Relaxed structures from a DFT study of an O vacancy near the interface of amorphous SiO2 on amorphous InGaZnO4 (model 2)

They can include metastable forms and reference structures, such as a clean host or a free molecule. Learned potentials proposed many of the starting structures, and made any amorphous part.

A reaction's end (Ga20H2In20O149SSi35Zn20), relaxed in HSE06:
247
Lattice="11 0 0 0 11 0 0 0 26.7144" pbc="T T T"
In 8.329 5.63 0.043
O 6.965 1.342 0.083
In 0.023 9.02 0.096
O 3.558 9.1 0.102
Zn 9.002 1.101 0.204
O 7.216 3.844 0.509
Zn 10.686 3.462 0.641
O 6.751 6.857 0.722
Zn 5.885 0.071 0.949
O 6.846 9.419 0.932
O 9.765 10.525 0.991
Ga 2.552 10.554 1.102
Zn 2.737 7.62 1.256
O 9.82 7.841 1.367
O 9.468 2.355 1.746
Zn 2.311 2.595 1.743
O 4.017 6.293 1.718
O 4.239 0.026 1.809
O 1.497 9.185 1.813
O 0.949 4.082 2.038
O 9.044 5.306 2.05
O 1.632 0.87 2.149
Zn 10.763 6.484 2.304
In 8.547 9.217 2.285
Zn 10.552 0.75 2.437
In 7.897 3.416 2.597
In 5.78 6.671 2.597
O 1.527 6.84 2.948
O 3.513 3.373 2.959
In 2.896 5.297 3.213
O 6.594 2.018 3.387
O 7.499 7.641 3.461
Ga 4.557 10.282 3.494
O 8.93 10.819 3.539
O 6.769 5.076 3.646
Ga 1.635 8.595 3.645
O 3.531 8.779 3.739
Ga 8.52 5.972 3.799
O 6.352 10.198 3.786
In 0.102 3.643 3.871
Zn 4.796 2.421 4.016
O 0.157 1.658 4.224
Zn 1.906 0.831 4.27
Ga 7.356 0.671 4.425
O 9.152 4.05 4.376
O 4.463 6.293 4.425
O 10.109 6.671 4.391
O 3.852 0.647 4.513
O 0.913 10.019 4.613
Zn 10.081 0.12 5.149
O 1.56 4.675 5.094
Zn 6.884 8.689 5.128
Ga 5.744 5.165 5.331
Ga 3.719 7.742 5.466
O 8.612 1.354 5.645
O 4.563 3.687 5.579
O 1.786 7.803 5.551
O 5.027 9.035 5.983
Ga 2.778 3.652 6.148
In 0.251 6.371 6.118
O 6.635 6.742 6.143
O 8.312 9.578 6.104
O 6.161 0.983 6.264
O 2.345 1.848 6.278
In 9.006 3.257 6.393
O 7.042 4.24 6.412
In 4.307 0.088 6.532
Ga 1.092 9.51 6.466
O -0.001 0.006 6.915
O 3.949 6.709 7.039
O 9.542 5.33 7.084
Zn 7.849 0.4 7.289
Zn 6.155 2.708 7.289
Ga 7.733 5.809 7.327
O 2.69 9.913 7.271
Ga 0.88 1.527 7.408
O 10.858 3.046 7.375
O 10.865 8.356 7.444
Zn 5.545 7.761 7.507
Ga 9.042 8.853 7.585
O 2.812 4.151 7.901
O 8.046 2.294 8.13
O 1.042 6.121 8.171
O 8.203 7.411 8.344
Ga 2.946 5.988 8.369
O 4.393 0.648 8.601
Zn 10.921 4.553 8.608
O 8.361 10.136 8.785
Zn 3.313 2.541 8.887
O 5.396 3.097 9.017
O 1.629 1.497 9.089
O 7.168 5.282 9.07
O 5.405 8.774 9.062
Ga 0.636 7.848 9.233
In 3.527 9.736 9.182
O 2.543 7.77 9.542
Ga 8.593 2.727 9.809
O 4.152 5.797 9.809
Ga 8.679 6.218 9.828
Ga 5.632 4.686 9.923
O 0.483 9.604 10.046
Zn 9.813 10.595 10.024
O 9.476 4.419 10.126
O 9.941 1.532 10.19
O 10.289 7.117 10.232
In 7.008 8.995 10.306
In 5.268 1.382 10.415
Ga 0.67 2.015 10.541
O 3.691 2.672 10.862
O 1.027 3.814 10.892
O 7.346 2.193 11.094
Ga 3.664 7.104 11.136
O 3.453 10.594 11.062
O 7.838 7.166 11.186
O 6.082 10.675 11.292
O 8.698 9.765 11.522
Ga 2.725 3.924 11.688
O 5.902 4.789 11.752
In 1.536 10.133 11.755
Zn 10.562 4.698 11.916
O 5.258 7.898 11.877
O 0.902 1.123 12.12
O 2.973 5.7 12.234
In 9.611 7.979 12.259
O 2.666 8.284 12.267
In 7.625 0.443 12.415
Zn 6.901 3.424 12.67
O 10.731 6.34 12.827
In 6.643 6.46 12.785
In 4.351 9.666 12.751
Zn 1.413 7.088 13.175
O 0.272 9.081 13.306
O 6.204 1.839 13.463
O 2.58 3.462 13.461
O 10.305 3.476 13.607
O 8.042 4.751 13.568
O 8.115 7.611 13.843
O 2.408 10.487 13.808
O 8.931 0.673 13.878
In 0.931 2.144 13.896
O 5.53 10.503 14.18
In 3.438 5.142 14.263
O 5.233 6.292 14.43
Si 1.101 9.87 14.497
Si 9.148 4.106 14.588
Si 5.595 1.017 14.728
O 0.136 0.085 15.005
O 2.124 6.545 15.043
O 4.16 1.637 15.157
Si 9.499 10.962 15.171
Si 8.121 8.112 15.381
O 8.989 9.458 15.387
O 8.307 3.021 15.451
O 1.635 2.493 15.731
O 9.842 5.027 15.745
Si 5.254 7.295 15.74
O 3.959 8.261 15.695
O 6.552 8.216 15.804
O 1.382 8.932 15.773
O 6.569 1.156 16.028
Si 3.17 2.478 16.092
Si 2.447 7.767 16.076
O 3.846 4.065 16.151
O 9.146 0.764 16.516
Si 7.955 1.847 16.495
O 8.752 7.186 16.522
O 5.081 6.276 16.983
Si 9.403 5.832 17.085
Si 4.665 4.785 17.419
O 3.245 1.991 17.609
O 2.401 7.404 17.628
O 5.966 3.936 17.732
O 7.93 2.394 18.012
O 8.324 5.02 17.971
O 10.603 6.224 18.088
O 0.795 0.836 18.359
Si 7.39 3.825 18.496
Si 2.141 1.719 18.744
O 3.731 4.825 18.705
Si 2.18 7.736 19.215
O 10.017 9.852 19.231
O 1.551 3.108 19.312
Si 10.883 0.21 19.548
O 2.527 9.304 19.458
Si 0.111 6.624 19.595
O 3.066 0.882 19.771
O 7.238 3.861 20.094
O 3.329 6.981 20.084
Si 3.799 5.456 20.201
O 9.833 1.22 20.278
O 0.342 5.198 20.389
O 9.972 7.528 20.369
Si 9.426 9.039 20.546
Si 2.507 10.549 20.5
Si 1.363 3.964 20.664
O 0.956 10.901 20.74
O 5.278 5.435 20.792
O 7.831 9.017 20.912
O 2.792 4.59 21.109
Si 6.457 4.496 21.36
Si 9.384 0.642 21.735
O 0.961 2.896 21.803
O 9.874 10.048 21.789
O 7.772 0.512 21.856
O 3.321 10.454 21.859
O 5.793 3.311 22.235
O 7.428 5.429 22.211
S 1.368 8.022 22.226
Si 7.336 9.961 22.177
O 5.749 9.787 22.288
O 10.007 1.554 22.903
H 2.501 7.74 22.872
Si 4.487 10.548 22.938
Si 0.446 2.253 23.175
O 4.941 1.051 23.315
H 0.778 8.648 23.262
O 9.679 4.981 23.42
O 8.849 7.374 23.355
Si 8.307 5.848 23.493
Si 5.296 2.596 23.575
O 7.944 9.711 23.671
O 1.336 1.172 24.015
O 3.928 3.269 24.179
O 0.474 3.431 24.265
O 3.936 9.823 24.268
O 1.002 5.923 24.395
Si 8.92 8.624 24.378
Si 10.804 4.852 24.544
O 6.449 2.784 24.714
O 10.376 9.082 24.842
O 7.554 5.606 24.868
O 3.281 7.29 24.871
Si 4.052 8.645 25.36
Si 2.125 6.312 25.483
O 5.634 8.327 25.468
Si 1.181 1.245 25.643
Si 3.471 3.444 25.714
O 8.208 8.166 25.784
O 2.846 4.906 25.972
O 10.207 4.862 26.068
O 10.767 1.796 26.194
O 2.351 2.334 26.244
Si 6.358 2.804 26.336
O 1.532 10.795 26.259
Si 6.796 8.214 26.552
O 4.759 3.05 26.651
O 1.371 7.109 26.66

A reaction's end (Ga20H2In20O149SSi35Zn20), relaxed in HSE06:
247
Lattice="11 0 0 0 11 0 0 0 26.7144" pbc="T T T"
In 0.019 9.016 0.043
O 3.524 9.061 0.042
O 6.987 1.426 0.148
In 8.394 5.7 0.066
Zn 9.039 1.139 0.205
Zn 10.736 3.494 0.621
O 7.235 3.937 0.601
O 6.78 6.894 0.731
Zn 5.895 0.113 0.927
O 6.834 9.451 0.881
O 9.775 10.535 0.966
Ga 2.562 10.513 1.082
Zn 2.71 7.569 1.187
O 9.789 7.831 1.301
O 9.518 2.385 1.749
Zn 2.365 2.561 1.733
O 4.008 6.272 1.696
O 1.488 9.152 1.78
O 4.248 10.989 1.781
O 1.01 4.058 2.026
O 1.658 0.843 2.141
O 9.098 5.328 2.072
In 8.529 9.225 2.238
Zn 10.745 6.537 2.322
Zn 10.58 0.739 2.417
In 7.93 3.424 2.616
In 5.774 6.657 2.576
O 1.521 6.83 2.932
O 3.546 3.357 2.96
In 2.885 5.274 3.188
O 6.616 2.025 3.393
O 7.491 7.652 3.442
Ga 4.561 10.273 3.481
O 8.938 10.808 3.517
O 6.784 5.087 3.649
Ga 1.641 8.588 3.621
O 3.53 8.771 3.725
In 0.106 3.625 3.835
Ga 8.518 5.996 3.804
O 6.357 10.198 3.772
Zn 4.817 2.411 4.034
O 0.164 1.643 4.208
Zn 1.915 0.817 4.261
Ga 7.373 0.659 4.403
O 9.172 4.057 4.381
O 4.455 6.281 4.413
O 10.091 6.718 4.408
O 3.861 0.637 4.504
O 0.917 10.007 4.599
Zn 10.087 0.115 5.134
O 1.553 4.663 5.078
Zn 6.882 8.688 5.114
Ga 5.742 5.164 5.324
Ga 3.711 7.731 5.453
O 1.778 7.794 5.543
O 8.609 1.339 5.639
O 4.564 3.683 5.588
O 5.019 9.028 5.964
Ga 2.772 3.642 6.134
In 0.245 6.365 6.114
O 6.627 6.739 6.143
O 8.298 9.572 6.111
O 6.146 0.984 6.276
O 2.342 1.837 6.27
In 8.996 3.247 6.385
O 7.039 4.237 6.41
In 4.297 0.082 6.533
Ga 1.088 9.498 6.457
O 0.001 0 6.902
O 3.929 6.713 7.043
O 9.532 5.328 7.082
Zn 7.83 0.393 7.285
Zn 6.134 2.712 7.291
Ga 7.721 5.805 7.33
O 2.683 9.902 7.269
Ga 0.876 1.524 7.402
O 10.845 3.037 7.369
Zn 5.531 7.765 7.492
O 10.86 8.362 7.468
Ga 9.033 8.85 7.59
O 2.784 4.145 7.886
O 8.029 2.294 8.127
O 1.024 6.124 8.18
Ga 2.921 5.975 8.362
O 8.2 7.404 8.356
O 4.364 0.643 8.61
Zn 10.89 4.555 8.588
O 8.351 10.132 8.791
Zn 3.284 2.56 8.912
O 5.351 3.101 9.013
O 5.396 8.787 9.038
O 1.605 1.508 9.093
O 7.13 5.284 9.072
In 3.509 9.728 9.185
Ga 0.608 7.845 9.261
O 2.512 7.785 9.582
Ga 8.572 2.728 9.807
O 4.084 5.783 9.824
Ga 8.649 6.206 9.84
Ga 5.582 4.694 9.914
Zn 9.794 10.594 10.037
O 9.46 4.418 10.117
O 0.447 9.586 10.111
O 9.915 1.532 10.205
O 10.273 7.085 10.264
In 6.987 8.976 10.299
In 5.236 1.371 10.413
Ga 0.648 2.023 10.548
O 3.672 2.673 10.901
O 1.026 3.813 10.923
O 7.305 2.187 11.075
O 3.42 10.584 11.066
Ga 3.593 7.098 11.161
O 7.806 7.15 11.2
O 6.06 10.658 11.288
O 8.68 9.744 11.531
Ga 2.72 3.929 11.749
O 5.825 4.793 11.743
O 5.22 7.889 11.833
In 1.516 10.132 11.806
Zn 10.584 4.749 11.901
O 0.875 1.125 12.125
O 2.94 5.714 12.282
In 9.573 7.96 12.277
O 2.644 8.285 12.345
In 7.616 0.443 12.386
Zn 6.78 3.398 12.642
In 4.351 9.656 12.722
In 6.567 6.458 12.791
O 10.736 6.36 12.88
O 6.158 1.779 13.435
Zn 1.339 7.223 13.361
O 0.275 9.056 13.433
O 2.494 3.53 13.53
O 10.208 3.47 13.54
O 7.922 4.734 13.525
O 8.928 0.679 13.839
O 2.391 10.52 13.826
In 0.844 2.174 13.882
O 8.065 7.589 13.85
O 5.489 10.444 14.199
In 3.292 5.269 14.337
O 5.112 6.419 14.434
Si 9.029 4.06 14.512
Si 1.112 9.923 14.575
Si 5.54 0.971 14.708
O 0.101 0.127 15.012
O 4.098 1.603 15.091
Si 9.467 10.97 15.145
O 8.95 9.47 15.344
O 8.195 2.96 15.36
O 2.105 6.676 15.351
Si 8.115 8.106 15.383
O 1.567 2.465 15.721
O 9.696 4.971 15.678
Si 5.242 7.29 15.827
O 6.572 8.167 15.882
O 1.434 9.092 15.911
O 6.492 1.125 16.023
Si 3.119 2.472 16.006
O 3.999 8.302 16.01
O 3.816 4.048 16.069
Si 2.454 7.934 16.372
O 9.084 0.757 16.491
Si 7.883 1.825 16.458
O 8.85 7.219 16.5
Si 9.193 5.738 17.006
O 5.139 6.149 16.974
Si 4.578 4.704 17.398
O 3.237 2.05 17.543
O 7.909 5.053 17.705
O 5.732 3.74 17.905
O 7.887 2.414 17.959
O 2.338 7.877 17.996
O 10.303 5.8 18.15
O 0.938 0.778 18.314
Si 7.249 3.794 18.465
O 3.536 4.864 18.592
Si 2.132 1.851 18.683
O 1.407 3.197 19.201
O 10.209 9.705 19.208
H 1.162 6.572 19.359
Si 0.096 0.053 19.502
Si 2.835 8.187 19.544
Si 10.797 6.2 19.631
O 3.466 9.684 19.578
O 3.107 1.309 19.855
O 3.894 7.036 19.922
O 7.337 3.893 20.07
Si 3.771 5.441 20.09
O 10.086 1.095 20.238
O 9.862 7.355 20.304
Si 9.537 8.931 20.517
Si 2.874 10.875 20.527
Si 1.234 3.92 20.636
O 10.918 4.873 20.583
O 1.268 10.693 20.577
O 5.142 5.026 20.767
O 2.524 4.875 20.948
O 7.929 9.005 20.853
Si 6.475 4.37 21.362
S 1.655 8.189 21.364
H 1.942 6.909 21.644
O 7.926 0.483 21.736
Si 9.544 0.548 21.672
O 10.031 9.957 21.733
O 1.17 2.774 21.77
O 3.481 10.966 21.988
Si 7.408 9.966 22.087
O 7.293 5.429 22.244
O 5.807 9.854 22.195
O 5.992 3.115 22.262
O 10.132 1.484 22.837
Si 4.647 10.625 23.017
Si 0.543 2.219 23.142
O 8.819 7.354 23.323
O 9.587 4.94 23.403
Si 8.237 5.844 23.497
O 5.281 0.973 23.643
O 7.995 9.722 23.588
Si 5.481 2.567 23.674
O 1.421 1.187 24.034
O 4.05 3.215 24.161
O 0.478 3.452 24.162
O 3.983 9.784 24.208
O 0.938 5.96 24.268
Si 8.93 8.62 24.329
Si 10.769 4.85 24.472
O 6.587 2.938 24.804
O 3.236 7.295 24.76
O 10.38 9.061 24.807
O 7.546 5.655 24.914
Si 4.032 8.607 25.3
Si 2.082 6.322 25.358
O 5.606 8.262 25.45
Si 1.227 1.258 25.65
Si 3.514 3.459 25.669
O 8.186 8.213 25.736
O 2.817 4.904 25.818
O 10.228 4.86 26.021
O 10.814 1.832 26.179
O 2.412 2.339 26.234
O 1.538 10.799 26.258
Si 6.399 2.9 26.411
Si 6.784 8.225 26.519
O 1.352 7.081 26.579
O 4.786 3.138 26.659
